Relaxed crystal structures

CrNi6Sb (Fm-3m), relaxed in PBE:
{"group": "Fm-3m", "cell": {"a": 7.303}, "sites": [["Cr", "4a", 0, 0, 0], ["Sb", "4b", 0.5, 0.5, 0.5], ["Ni", "24d", 0, 0.25, 0.25]]}

CrNi4Cu2Sb (I4/mmm), relaxed in PBE:
{"group": "I4/mmm", "cell": {"a": 5.378, "c": 7.007}, "sites": [["Cr", "2a", 0, 0, 0], ["Sb", "2b", 0, 0, 0.5], ["Cu", "4c", 0, 0.5, 0], ["Ni", "8f", 0.25, 0.25, 0.25]]}

CrNi4Cu2Si (I4/mmm), relaxed in PBE:
{"group": "I4/mmm", "cell": {"a": 5.196, "c": 6.775}, "sites": [["Cr", "2a", 0, 0, 0], ["Si", "2b", 0, 0, 0.5], ["Cu", "4c", 0, 0.5, 0], ["Ni", "8f", 0.25, 0.25, 0.25]]}

CrNi4Cu2Al (I4/mmm), relaxed in PBE:
{"group": "I4/mmm", "cell": {"a": 5.193, "c": 6.909}, "sites": [["Cr", "2a", 0, 0, 0], ["Al", "2b", 0, 0, 0.5], ["Cu", "4c", 0, 0.5, 0], ["Ni", "8f", 0.25, 0.25, 0.25]]}
